Relaxed structures from a DFT study of an adlayer of atomic F on Mo(111)

They can include metastable forms and reference structures, such as a clean host or a free molecule. Learned potentials proposed many of the starting structures, and made any amorphous part.

A slab (F17Mo84), relaxed in rev-vdW-DF2 with the first 42 atoms held:
101
Lattice="11.7814 0 0 -5.8907 10.203 0 0 0 25" pbc="T T F"
Mo 9.257 0.486 6
Mo 1.683 1.943 6
Mo 5.891 3.401 6
Mo -1.683 4.859 6
Mo 2.525 6.316 6
Mo 6.732 7.774 6
Mo -0.841 9.231 6
Mo 6.732 0.972 6.909
Mo -0.841 2.429 6.909
Mo 3.366 3.887 6.909
Mo 7.574 5.344 6.909
Mo 0 6.802 6.909
Mo 4.208 8.26 6.909
Mo -3.366 9.717 6.909
Mo 0 0 7.818
Mo 4.208 1.458 7.818
Mo 8.415 2.915 7.818
Mo 0.842 4.373 7.818
Mo 5.049 5.83 7.818
Mo -2.525 7.288 7.818
Mo 1.683 8.745 7.818
Mo 9.257 0.486 8.727
Mo 1.683 1.943 8.727
Mo 5.891 3.401 8.727
Mo -1.683 4.859 8.727
Mo 2.525 6.316 8.727
Mo 6.732 7.774 8.727
Mo -0.841 9.231 8.727
Mo 6.732 0.972 9.636
Mo -0.841 2.429 9.636
Mo 3.366 3.887 9.636
Mo 7.574 5.344 9.636
Mo 0 6.802 9.636
Mo 4.208 8.26 9.636
Mo -3.366 9.717 9.636
Mo 0 0 10.545
Mo 4.208 1.458 10.545
Mo 8.415 2.915 10.545
Mo 0.842 4.373 10.545
Mo 5.049 5.83 10.545
Mo -2.525 7.288 10.545
Mo 1.683 8.745 10.545
Mo 1.668 1.958 11.439
Mo -0.839 9.217 11.447
Mo 9.239 0.487 11.486
Mo 5.919 3.399 11.454
Mo -1.698 4.849 11.476
Mo 2.514 6.314 11.468
Mo 6.74 7.77 11.454
Mo 3.391 3.88 12.341
Mo 4.207 8.247 12.348
Mo -3.381 9.714 12.321
Mo 6.731 0.956 12.367
Mo -0.852 2.407 12.378
Mo 7.566 5.318 12.387
Mo -0.012 6.797 12.38
Mo 4.213 1.463 13.203
Mo 5.06 5.824 13.242
Mo 11.762 0.005 13.267
Mo 0.822 4.378 13.283
Mo -2.51 7.269 13.294
Mo 1.652 8.71 13.32
Mo 8.415 2.907 13.385
Mo 1.714 1.939 14.122
Mo 2.541 6.322 14.105
Mo 9.22 0.38 14.164
Mo 5.868 3.373 14.216
Mo -1.703 4.83 14.205
Mo 6.675 7.751 14.153
Mo -0.854 9.225 14.154
Mo -3.413 9.724 15.009
Mo 6.766 0.931 15.12
Mo 3.328 3.89 15.097
Mo -0.794 2.424 15.168
Mo 7.646 5.4 15.231
Mo 4.24 8.277 15.15
Mo -0.031 6.722 15.281
Mo 4.085 1.457 15.777
Mo 0.884 4.318 15.771
Mo 5.116 5.907 15.833
Mo -2.568 7.368 15.769
Mo 0.111 0.013 15.875
Mo 8.384 2.772 15.926
Mo 1.618 8.643 16.076
F 5.045 3.648 16.346
F -0.16 9.734 16.308
F 3.043 7.289 16.611
F 9.735 1.501 16.698
F 7.374 4.133 16.919
F -3.133 9.027 16.935
F -0.264 3.202 17.05
F 2.549 3.98 16.999
F 0.786 5.907 17.04
F -0.986 7.46 17.025
F 4.85 8.954 17.015
F 7.111 1.561 17.063
F 7.998 6.412 17.074
F 0.712 0.694 17.523
F 3.79 1.355 17.607
F 5.275 6.157 17.666
F 1.704 9.02 17.896

A slab (F17Mo84), relaxed in rev-vdW-DF2 with the first 42 atoms held:
101
Lattice="11.7814 0 0 -5.8907 10.203 0 0 0 25" pbc="T T F"
Mo 9.257 0.486 6
Mo 1.683 1.943 6
Mo 5.891 3.401 6
Mo -1.683 4.859 6
Mo 2.525 6.316 6
Mo 6.732 7.774 6
Mo -0.841 9.231 6
Mo 6.732 0.972 6.909
Mo -0.841 2.429 6.909
Mo 3.366 3.887 6.909
Mo 7.574 5.344 6.909
Mo 0 6.802 6.909
Mo 4.208 8.26 6.909
Mo -3.366 9.717 6.909
Mo 0 0 7.818
Mo 4.208 1.458 7.818
Mo 8.415 2.915 7.818
Mo 0.842 4.373 7.818
Mo 5.049 5.83 7.818
Mo -2.525 7.288 7.818
Mo 1.683 8.745 7.818
Mo 9.257 0.486 8.727
Mo 1.683 1.943 8.727
Mo 5.891 3.401 8.727
Mo -1.683 4.859 8.727
Mo 2.525 6.316 8.727
Mo 6.732 7.774 8.727
Mo -0.841 9.231 8.727
Mo 6.732 0.972 9.636
Mo -0.841 2.429 9.636
Mo 3.366 3.887 9.636
Mo 7.574 5.344 9.636
Mo 0 6.802 9.636
Mo 4.208 8.26 9.636
Mo -3.366 9.717 9.636
Mo 0 0 10.545
Mo 4.208 1.458 10.545
Mo 8.415 2.915 10.545
Mo 0.842 4.373 10.545
Mo 5.049 5.83 10.545
Mo -2.525 7.288 10.545
Mo 1.683 8.745 10.545
Mo 6.74 7.79 11.444
Mo 9.258 0.483 11.464
Mo 1.686 1.941 11.488
Mo 5.884 3.391 11.456
Mo -1.677 4.845 11.46
Mo 2.509 6.314 11.461
Mo -0.841 9.247 11.484
Mo 7.603 5.341 12.329
Mo 6.736 0.967 12.387
Mo -0.857 2.427 12.405
Mo 3.37 3.859 12.367
Mo -0.015 6.778 12.377
Mo 4.208 8.277 12.367
Mo -3.338 9.747 12.385
Mo 5.035 5.84 13.246
Mo 11.762 0.018 13.298
Mo 8.424 2.888 13.259
Mo 0.812 4.34 13.299
Mo -2.497 7.272 13.254
Mo 1.683 8.742 13.293
Mo 4.198 1.489 13.411
Mo 6.752 7.785 14.042
Mo 5.909 3.455 14.079
Mo 2.504 6.274 14.073
Mo 1.605 1.943 14.191
Mo -0.783 9.143 14.221
Mo 9.288 0.523 14.304
Mo -1.65 4.75 14.295
Mo 7.557 5.362 15.05
Mo 6.737 1.035 15.13
Mo 0.005 6.752 15.238
Mo 4.191 8.188 15.192
Mo -3.318 9.706 15.164
Mo 3.414 3.981 15.274
Mo 8.412 2.836 15.749
Mo 5.17 5.878 15.735
Mo -2.632 7.271 15.703
Mo 1.682 8.744 15.734
Mo -0.76 2.262 15.832
Mo 0.783 4.31 15.799
Mo 5.959 10 15.778
Mo 4.361 1.779 15.965
F -1.458 9.702 16.277
F -2.572 4.952 16.41
F 3.599 9.911 16.41
F 2.59 1.05 16.632
F 6.141 2.371 16.825
F 2.993 7.553 16.848
F 1.027 5.993 16.94
F 5.476 8.171 16.878
F 2.248 3.47 16.98
F 6.785 5.497 16.997
F -1.049 7.212 17.004
F -3.639 8.592 16.97
F 0.961 10.186 16.985
F 4.184 4.784 17.106
F 9.429 2.14 17.312
F -0.371 3.628 17.335
F 0.029 1.086 17.357

A slab (F17Mo84), relaxed in rev-vdW-DF2 with the first 42 atoms held:
101
Lattice="11.7814 0 0 -5.8907 10.203 0 0 0 25" pbc="T T F"
Mo 9.257 0.486 6
Mo 1.683 1.943 6
Mo 5.891 3.401 6
Mo -1.683 4.859 6
Mo 2.525 6.316 6
Mo 6.732 7.774 6
Mo -0.841 9.231 6
Mo 6.732 0.972 6.909
Mo -0.841 2.429 6.909
Mo 3.366 3.887 6.909
Mo 7.574 5.344 6.909
Mo 0 6.802 6.909
Mo 4.208 8.26 6.909
Mo -3.366 9.717 6.909
Mo 0 0 7.818
Mo 4.208 1.458 7.818
Mo 8.415 2.915 7.818
Mo 0.842 4.373 7.818
Mo 5.049 5.83 7.818
Mo -2.525 7.288 7.818
Mo 1.683 8.745 7.818
Mo 9.257 0.486 8.727
Mo 1.683 1.943 8.727
Mo 5.891 3.401 8.727
Mo -1.683 4.859 8.727
Mo 2.525 6.316 8.727
Mo 6.732 7.774 8.727
Mo -0.841 9.231 8.727
Mo 6.732 0.972 9.636
Mo -0.841 2.429 9.636
Mo 3.366 3.887 9.636
Mo 7.574 5.344 9.636
Mo 0 6.802 9.636
Mo 4.208 8.26 9.636
Mo -3.366 9.717 9.636
Mo 0 0 10.545
Mo 4.208 1.458 10.545
Mo 8.415 2.915 10.545
Mo 0.842 4.373 10.545
Mo 5.049 5.83 10.545
Mo -2.525 7.288 10.545
Mo 1.683 8.745 10.545
Mo 1.669 1.952 11.438
Mo 5.912 3.396 11.445
Mo 9.246 0.485 11.469
Mo -1.689 4.86 11.473
Mo 2.51 6.312 11.467
Mo 6.743 7.774 11.462
Mo -0.848 9.208 11.461
Mo 3.383 3.882 12.347
Mo 4.194 8.247 12.344
Mo -3.377 9.713 12.335
Mo 6.728 0.957 12.358
Mo -0.843 2.404 12.378
Mo 7.576 5.339 12.377
Mo -0.013 6.801 12.389
Mo 4.203 1.457 13.209
Mo 5.057 5.825 13.228
Mo 11.763 0.013 13.28
Mo 8.432 2.908 13.305
Mo 0.83 4.363 13.286
Mo 1.65 8.71 13.303
Mo -2.518 7.268 13.372
Mo 1.696 1.933 14.129
Mo 6.653 7.773 14.129
Mo 9.232 0.398 14.16
Mo 5.887 3.397 14.2
Mo -1.683 4.835 14.197
Mo 2.538 6.326 14.16
Mo -0.856 9.238 14.166
Mo -3.431 9.726 15.044
Mo 6.785 0.96 15.073
Mo 3.349 3.862 15.109
Mo 4.232 8.288 15.127
Mo -0.835 2.41 15.247
Mo 7.623 5.306 15.186
Mo -0.03 6.692 15.239
Mo 4.077 1.44 15.785
Mo 8.374 2.838 15.785
Mo 0.903 4.341 15.769
Mo 5.117 5.819 15.799
Mo -2.605 7.391 15.905
Mo -5.833 10.191 15.909
Mo 1.612 8.671 16.033
F -0.102 9.821 16.349
F 5.093 3.582 16.361
F 2.958 7.177 16.436
F 7.454 6.798 16.745
F 9.74 1.804 16.919
F -0.947 7.642 16.94
F 7.049 1.732 16.973
F 2.583 4.085 16.998
F 4.815 8.87 17.021
F -3.146 9.078 17.004
F -0.04 3.113 17.06
F 7.891 4.38 17.054
F 0.641 5.898 17.066
F 0.66 0.596 17.577
F 3.727 1.387 17.608
F 5.02 6.02 17.649
F 1.849 9.04 17.841

A slab (F21Mo84), relaxed in rev-vdW-DF2 with the first 42 atoms held:
105
Lattice="11.7814 0 0 -5.8907 10.203 0 0 0 25" pbc="T T F"
Mo 9.257 0.486 6
Mo 1.683 1.943 6
Mo 5.891 3.401 6
Mo -1.683 4.859 6
Mo 2.525 6.316 6
Mo 6.732 7.774 6
Mo -0.841 9.231 6
Mo 6.732 0.972 6.909
Mo -0.841 2.429 6.909
Mo 3.366 3.887 6.909
Mo 7.574 5.344 6.909
Mo 0 6.802 6.909
Mo 4.208 8.26 6.909
Mo -3.366 9.717 6.909
Mo 0 0 7.818
Mo 4.208 1.458 7.818
Mo 8.415 2.915 7.818
Mo 0.842 4.373 7.818
Mo 5.049 5.83 7.818
Mo -2.525 7.288 7.818
Mo 1.683 8.745 7.818
Mo 9.257 0.486 8.727
Mo 1.683 1.943 8.727
Mo 5.891 3.401 8.727
Mo -1.683 4.859 8.727
Mo 2.525 6.316 8.727
Mo 6.732 7.774 8.727
Mo -0.841 9.231 8.727
Mo 6.732 0.972 9.636
Mo -0.841 2.429 9.636
Mo 3.366 3.887 9.636
Mo 7.574 5.344 9.636
Mo 0 6.802 9.636
Mo 4.208 8.26 9.636
Mo -3.366 9.717 9.636
Mo 0 0 10.545
Mo 4.208 1.458 10.545
Mo 8.415 2.915 10.545
Mo 0.842 4.373 10.545
Mo 5.049 5.83 10.545
Mo -2.525 7.288 10.545
Mo 1.683 8.745 10.545
Mo 9.264 0.476 11.46
Mo 1.686 1.948 11.462
Mo 5.881 3.417 11.465
Mo -1.695 4.874 11.459
Mo 2.522 6.303 11.455
Mo 6.727 7.775 11.465
Mo -0.834 9.232 11.452
Mo 6.738 0.986 12.329
Mo -0.85 2.421 12.364
Mo 3.362 3.884 12.41
Mo 7.574 5.355 12.364
Mo 0.022 6.799 12.384
Mo 4.202 8.234 12.417
Mo -3.361 9.723 12.402
Mo 0.8 4.371 13.207
Mo 0.001 -0.001 13.274
Mo 4.209 1.478 13.299
Mo 8.43 2.938 13.274
Mo 5.008 5.828 13.293
Mo -2.512 7.301 13.307
Mo 1.731 8.688 13.308
Mo -0.847 9.179 14.042
Mo 9.313 0.408 14.136
Mo -1.675 4.859 14.119
Mo 1.7 2.015 14.232
Mo 5.926 3.428 14.178
Mo 6.648 7.825 14.154
Mo 2.623 6.227 14.292
Mo 6.798 0.979 14.996
Mo 7.573 5.423 15.025
Mo -0.939 2.453 15.16
Mo 0.04 6.724 15.222
Mo -3.316 9.746 15.195
Mo 1.007 4.249 15.653
Mo 4.114 8.307 15.698
Mo 11.718 0.085 15.767
Mo 4.481 1.308 15.798
Mo 3.659 3.735 15.777
Mo 5.119 5.822 15.822
Mo 1.494 8.755 15.785
F 7.522 7.211 16.147
F 8.612 1.175 16.193
F -2.518 5.589 16.214
F 2.13 1.324 16.251
Mo 7.662 3.051 16.319
F 1.852 6.104 16.324
Mo -2.172 7.66 16.27
F 9.64 3.311 16.648
F -0.304 5.276 16.837
F 6.488 0.089 16.916
F -4.557 9.402 16.949
F -2.05 9.69 16.93
F -0.241 1.805 16.982
F 6.852 4.854 16.986
F -0.202 7.827 17.001
F 2.054 3.569 17.203
F 5.178 7.34 17.181
F 4.512 9.724 17.173
F 4.053 5.017 17.34
F 2.733 8.137 17.272
F 4.36 2.547 17.373
F 7.005 2.534 17.976
F -2.533 7.393 18.091

A slab (F21Mo84), relaxed in rev-vdW-DF2 with the first 42 atoms held:
105
Lattice="11.7814 0 0 -5.8907 10.203 0 0 0 25" pbc="T T F"
Mo 9.257 0.486 6
Mo 1.683 1.943 6
Mo 5.891 3.401 6
Mo -1.683 4.859 6
Mo 2.525 6.316 6
Mo 6.732 7.774 6
Mo -0.841 9.231 6
Mo 6.732 0.972 6.909
Mo -0.841 2.429 6.909
Mo 3.366 3.887 6.909
Mo 7.574 5.344 6.909
Mo 0 6.802 6.909
Mo 4.208 8.26 6.909
Mo -3.366 9.717 6.909
Mo 0 0 7.818
Mo 4.208 1.458 7.818
Mo 8.415 2.915 7.818
Mo 0.842 4.373 7.818
Mo 5.049 5.83 7.818
Mo -2.525 7.288 7.818
Mo 1.683 8.745 7.818
Mo 9.257 0.486 8.727
Mo 1.683 1.943 8.727
Mo 5.891 3.401 8.727
Mo -1.683 4.859 8.727
Mo 2.525 6.316 8.727
Mo 6.732 7.774 8.727
Mo -0.841 9.231 8.727
Mo 6.732 0.972 9.636
Mo -0.841 2.429 9.636
Mo 3.366 3.887 9.636
Mo 7.574 5.344 9.636
Mo 0 6.802 9.636
Mo 4.208 8.26 9.636
Mo -3.366 9.717 9.636
Mo 0 0 10.545
Mo 4.208 1.458 10.545
Mo 8.415 2.915 10.545
Mo 0.842 4.373 10.545
Mo 5.049 5.83 10.545
Mo -2.525 7.288 10.545
Mo 1.683 8.745 10.545
Mo 1.667 1.929 11.442
Mo 2.52 6.316 11.449
Mo 9.246 0.494 11.477
Mo 5.908 3.407 11.48
Mo -1.681 4.853 11.486
Mo 6.729 7.773 11.451
Mo -0.826 9.229 11.46
Mo 3.36 3.872 12.349
Mo 6.74 0.979 12.395
Mo -0.87 2.427 12.38
Mo 7.593 5.37 12.385
Mo 0.008 6.78 12.366
Mo 4.189 8.272 12.393
Mo -3.361 9.683 12.373
Mo 4.195 1.458 13.249
Mo 5.028 5.839 13.24
Mo 0.857 4.338 13.283
Mo -2.528 7.298 13.301
Mo 1.699 8.746 13.292
Mo 5.852 10.182 13.267
Mo 8.429 2.914 13.373
Mo 1.667 1.925 14.06
Mo 5.946 3.415 14.103
Mo 6.616 7.853 14.145
Mo -0.866 9.231 14.111
Mo 9.19 0.41 14.222
Mo -1.748 4.859 14.174
Mo 2.576 6.331 14.16
Mo 0.061 6.71 15.014
Mo -0.788 2.396 15.091
Mo 3.375 3.832 15.115
Mo 7.574 5.454 15.112
Mo 6.632 0.989 15.242
Mo -3.302 9.726 15.232
Mo 4.181 1.486 15.738
Mo 5.022 5.806 15.695
Mo 4.062 8.265 15.705
Mo 11.699 0.057 15.75
Mo 1.466 8.691 15.784
Mo -2.255 7.535 16.089
F -0.657 5.056 16.189
F 1.633 5.812 16.19
F 7.419 7.242 16.172
F 8.446 1.214 16.295
Mo 1.049 3.768 16.301
Mo 8.264 3.309 16.383
F 6.463 4.512 16.762
F 0.395 1.859 16.931
F 5.747 2.041 16.933
F 2.776 2.7 16.919
F 10.098 2.906 16.91
F 8.715 5.209 16.924
F -0.313 7.585 16.895
F -4.521 9.544 16.948
F 3.811 4.827 16.958
F 3.651 0.069 17.05
F 0.702 10.018 17.063
F 5.098 7.226 17.172
F 2.675 7.953 17.234
F 4.499 9.697 17.193
F -2.607 7.698 17.912
F 0.927 4.15 18.132
F 7.925 2.978 18.191

A slab (F21Mo84), relaxed in rev-vdW-DF2 with the first 42 atoms held:
105
Lattice="11.7814 0 0 -5.8907 10.203 0 0 0 25" pbc="T T F"
Mo 9.257 0.486 6
Mo 1.683 1.943 6
Mo 5.891 3.401 6
Mo -1.683 4.859 6
Mo 2.525 6.316 6
Mo 6.732 7.774 6
Mo -0.841 9.231 6
Mo 6.732 0.972 6.909
Mo -0.841 2.429 6.909
Mo 3.366 3.887 6.909
Mo 7.574 5.344 6.909
Mo 0 6.802 6.909
Mo 4.208 8.26 6.909
Mo -3.366 9.717 6.909
Mo 0 0 7.818
Mo 4.208 1.458 7.818
Mo 8.415 2.915 7.818
Mo 0.842 4.373 7.818
Mo 5.049 5.83 7.818
Mo -2.525 7.288 7.818
Mo 1.683 8.745 7.818
Mo 9.257 0.486 8.727
Mo 1.683 1.943 8.727
Mo 5.891 3.401 8.727
Mo -1.683 4.859 8.727
Mo 2.525 6.316 8.727
Mo 6.732 7.774 8.727
Mo -0.841 9.231 8.727
Mo 6.732 0.972 9.636
Mo -0.841 2.429 9.636
Mo 3.366 3.887 9.636
Mo 7.574 5.344 9.636
Mo 0 6.802 9.636
Mo 4.208 8.26 9.636
Mo -3.366 9.717 9.636
Mo 0 0 10.545
Mo 4.208 1.458 10.545
Mo 8.415 2.915 10.545
Mo 0.842 4.373 10.545
Mo 5.049 5.83 10.545
Mo -2.525 7.288 10.545
Mo 1.683 8.745 10.545
Mo 1.661 1.955 11.448
Mo 5.91 3.406 11.445
Mo 9.249 0.468 11.473
Mo -1.675 4.862 11.46
Mo 2.522 6.309 11.471
Mo 6.738 7.788 11.465
Mo -0.838 9.211 11.455
Mo 6.734 0.94 12.343
Mo 3.374 3.887 12.347
Mo -3.377 9.744 12.345
Mo -0.838 2.41 12.401
Mo 7.567 5.358 12.378
Mo -0.001 6.799 12.397
Mo 4.222 8.251 12.391
Mo 4.194 1.464 13.186
Mo 11.749 0.03 13.33
Mo 8.436 2.932 13.272
Mo 0.804 4.36 13.316
Mo 5.097 5.844 13.293
Mo -2.528 7.296 13.299
Mo 1.661 8.693 13.325
Mo 5.889 3.404 14.058
Mo 2.543 6.316 14.112
Mo 6.728 7.837 14.146
Mo 9.289 0.447 14.156
Mo 1.662 2.008 14.18
Mo -1.775 4.847 14.203
Mo -0.86 9.269 14.157
Mo 6.704 0.98 15.048
Mo 3.437 3.915 15.076
Mo -3.372 9.762 15.077
Mo -0.046 6.764 15.235
Mo 4.194 8.168 15.163
Mo 7.557 5.322 15.319
Mo -0.915 2.371 15.427
Mo 8.277 2.864 15.745
Mo 4.284 1.539 15.755
Mo 0.849 4.373 15.805
Mo -2.592 7.481 15.76
F 8.269 0.051 16.128
Mo 0.02 0.175 16.133
Mo 5.219 5.652 16.108
F 0.058 9.573 16.229
F 1.843 1.229 16.251
F -1.08 5.114 16.32
F 5.893 7.635 16.275
Mo 1.776 8.246 16.269
F 4.849 3.709 16.682
F 6.852 1.858 16.936
F 2.469 3.947 16.915
F 3.422 7.221 16.903
F 4.367 9.416 16.867
F 1.128 6.334 16.958
F 7.939 6.556 17.015
F -1.004 7.497 17.002
F -3.161 9.073 16.996
F 9.636 2.1 17.079
F 0.09 3.015 17.129
F 7.821 4.262 17.111
F 4.186 1.16 17.579
F 0.379 0.286 17.957
F 5.422 5.776 17.952
F 1.613 8.67 18.085

A slab (F21Mo84), relaxed in rev-vdW-DF2 with the first 42 atoms held:
105
Lattice="11.7814 0 0 -5.8907 10.203 0 0 0 25" pbc="T T F"
Mo 9.257 0.486 6
Mo 1.683 1.943 6
Mo 5.891 3.401 6
Mo -1.683 4.859 6
Mo 2.525 6.316 6
Mo 6.732 7.774 6
Mo -0.841 9.231 6
Mo 6.732 0.972 6.909
Mo -0.841 2.429 6.909
Mo 3.366 3.887 6.909
Mo 7.574 5.344 6.909
Mo 0 6.802 6.909
Mo 4.208 8.26 6.909
Mo -3.366 9.717 6.909
Mo 0 0 7.818
Mo 4.208 1.458 7.818
Mo 8.415 2.915 7.818
Mo 0.842 4.373 7.818
Mo 5.049 5.83 7.818
Mo -2.525 7.288 7.818
Mo 1.683 8.745 7.818
Mo 9.257 0.486 8.727
Mo 1.683 1.943 8.727
Mo 5.891 3.401 8.727
Mo -1.683 4.859 8.727
Mo 2.525 6.316 8.727
Mo 6.732 7.774 8.727
Mo -0.841 9.231 8.727
Mo 6.732 0.972 9.636
Mo -0.841 2.429 9.636
Mo 3.366 3.887 9.636
Mo 7.574 5.344 9.636
Mo 0 6.802 9.636
Mo 4.208 8.26 9.636
Mo -3.366 9.717 9.636
Mo 0 0 10.545
Mo 4.208 1.458 10.545
Mo 8.415 2.915 10.545
Mo 0.842 4.373 10.545
Mo 5.049 5.83 10.545
Mo -2.525 7.288 10.545
Mo 1.683 8.745 10.545
Mo -0.832 9.23 11.448
Mo 9.27 0.476 11.472
Mo 1.681 1.941 11.463
Mo 5.88 3.415 11.465
Mo -1.695 4.87 11.455
Mo 2.525 6.305 11.455
Mo 6.723 7.781 11.47
Mo 6.741 0.983 12.33
Mo -0.85 2.428 12.368
Mo 3.371 3.889 12.404
Mo 7.572 5.354 12.364
Mo 0.024 6.796 12.377
Mo 4.207 8.24 12.419
Mo -3.363 9.721 12.4
Mo 0.804 4.372 13.206
Mo 0.002 0.004 13.333
Mo 4.206 1.47 13.309
Mo 8.427 2.939 13.273
Mo 5.012 5.829 13.293
Mo -2.512 7.295 13.293
Mo 1.735 8.689 13.304
Mo -0.832 9.16 14.037
Mo 9.339 0.432 14.144
Mo -1.676 4.877 14.113
Mo 1.713 2.053 14.164
Mo 5.923 3.419 14.178
Mo 6.66 7.822 14.157
Mo 2.619 6.215 14.284
Mo 6.802 0.971 14.983
Mo 7.566 5.415 15.028
Mo -0.971 2.531 15.193
Mo 0.052 6.733 15.229
Mo -3.287 9.689 15.169
Mo 4.17 8.262 15.575
Mo 0.982 4.245 15.657
Mo 4.514 1.256 15.816
Mo 3.639 3.659 15.788
Mo 5.101 5.782 15.817
Mo 1.525 8.752 15.767
Mo 0.041 0.199 15.861
F 7.547 7.218 16.13
F 1.87 1.241 16.167
F 8.605 1.186 16.196
F -2.506 5.601 16.191
Mo 7.622 3.049 16.325
F 1.863 6.088 16.321
Mo -2.153 7.672 16.284
F 9.582 3.348 16.674
F 6.484 0.083 16.907
F -0.303 5.296 16.855
F 6.839 4.869 16.992
F -0.181 7.841 17.006
F -4.585 9.352 17.036
F -2.073 9.717 16.958
F 4.496 9.722 17.031
F -0.362 1.845 17.052
F 5.22 7.346 17.115
F 2.016 3.527 17.199
F 2.807 8.09 17.195
F 4.056 4.96 17.338
F 4.255 2.459 17.401
F 6.907 2.535 17.963
F -2.513 7.392 18.105

A slab (F21Mo84, net moment 1.1 μB), relaxed in rev-vdW-DF2 with the first 42 atoms held:
105
Lattice="11.7814 0 0 -5.8907 10.203 0 0 0 25" pbc="T T F"
Mo 9.257 0.486 6
Mo 1.683 1.943 6
Mo 5.891 3.401 6
Mo -1.683 4.859 6
Mo 2.525 6.316 6
Mo 6.732 7.774 6
Mo -0.841 9.231 6
Mo 6.732 0.972 6.909
Mo -0.841 2.429 6.909
Mo 3.366 3.887 6.909
Mo 7.574 5.344 6.909
Mo 0 6.802 6.909
Mo 4.208 8.26 6.909
Mo -3.366 9.717 6.909
Mo 0 0 7.818
Mo 4.208 1.458 7.818
Mo 8.415 2.915 7.818
Mo 0.842 4.373 7.818
Mo 5.049 5.83 7.818
Mo -2.525 7.288 7.818
Mo 1.683 8.745 7.818
Mo 9.257 0.486 8.727
Mo 1.683 1.943 8.727
Mo 5.891 3.401 8.727
Mo -1.683 4.859 8.727
Mo 2.525 6.316 8.727
Mo 6.732 7.774 8.727
Mo -0.841 9.231 8.727
Mo 6.732 0.972 9.636
Mo -0.841 2.429 9.636
Mo 3.366 3.887 9.636
Mo 7.574 5.344 9.636
Mo 0 6.802 9.636
Mo 4.208 8.26 9.636
Mo -3.366 9.717 9.636
Mo 0 0 10.545
Mo 4.208 1.458 10.545
Mo 8.415 2.915 10.545
Mo 0.842 4.373 10.545
Mo 5.049 5.83 10.545
Mo -2.525 7.288 10.545
Mo 1.683 8.745 10.545
Mo 1.668 1.929 11.443
Mo 2.519 6.316 11.449
Mo 9.247 0.494 11.479
Mo 5.909 3.408 11.482
Mo -1.682 4.852 11.488
Mo 6.729 7.773 11.451
Mo -0.827 9.229 11.46
Mo 6.739 0.978 12.392
Mo -0.868 2.426 12.379
Mo 3.36 3.872 12.35
Mo 7.593 5.37 12.387
Mo 0.006 6.78 12.366
Mo 4.189 8.272 12.393
Mo -3.36 9.683 12.373
Mo 4.196 1.459 13.249
Mo 5.028 5.84 13.243
Mo 0.856 4.336 13.283
Mo -2.53 7.296 13.304
Mo 1.699 8.745 13.292
Mo 5.854 10.183 13.266
Mo 8.43 2.918 13.372
Mo 1.669 1.924 14.061
Mo 5.949 3.42 14.103
Mo 6.616 7.854 14.146
Mo -0.868 9.23 14.11
Mo 9.194 0.406 14.216
Mo -1.748 4.855 14.171
Mo 2.577 6.332 14.158
Mo 0.06 6.709 15.012
Mo -0.789 2.389 15.095
Mo 3.377 3.832 15.113
Mo 7.568 5.458 15.12
Mo 6.639 0.972 15.225
Mo -3.296 9.728 15.232
Mo 4.192 1.488 15.734
Mo 5.026 5.803 15.701
Mo 4.064 8.263 15.706
Mo 11.702 0.054 15.751
Mo 1.465 8.688 15.785
Mo -2.251 7.539 16.095
F -0.657 5.05 16.184
F 1.633 5.81 16.184
F 7.422 7.253 16.173
F 8.422 1.241 16.311
Mo 1.049 3.764 16.298
Mo 8.237 3.33 16.445
F 6.467 4.569 16.814
F 0.386 1.862 16.933
F 5.794 2.071 16.901
F 2.778 2.694 16.916
F 10.084 2.905 16.907
F 8.734 5.237 16.927
F -0.306 7.58 16.897
F 3.667 0.072 17.049
F 3.805 4.826 16.959
F -4.513 9.556 16.952
F 0.689 10.019 17.055
F 5.098 7.228 17.174
F 2.675 7.954 17.234
F 4.498 9.7 17.193
F -2.6 7.716 17.917
F 0.934 4.154 18.128
F 7.939 3.03 18.265
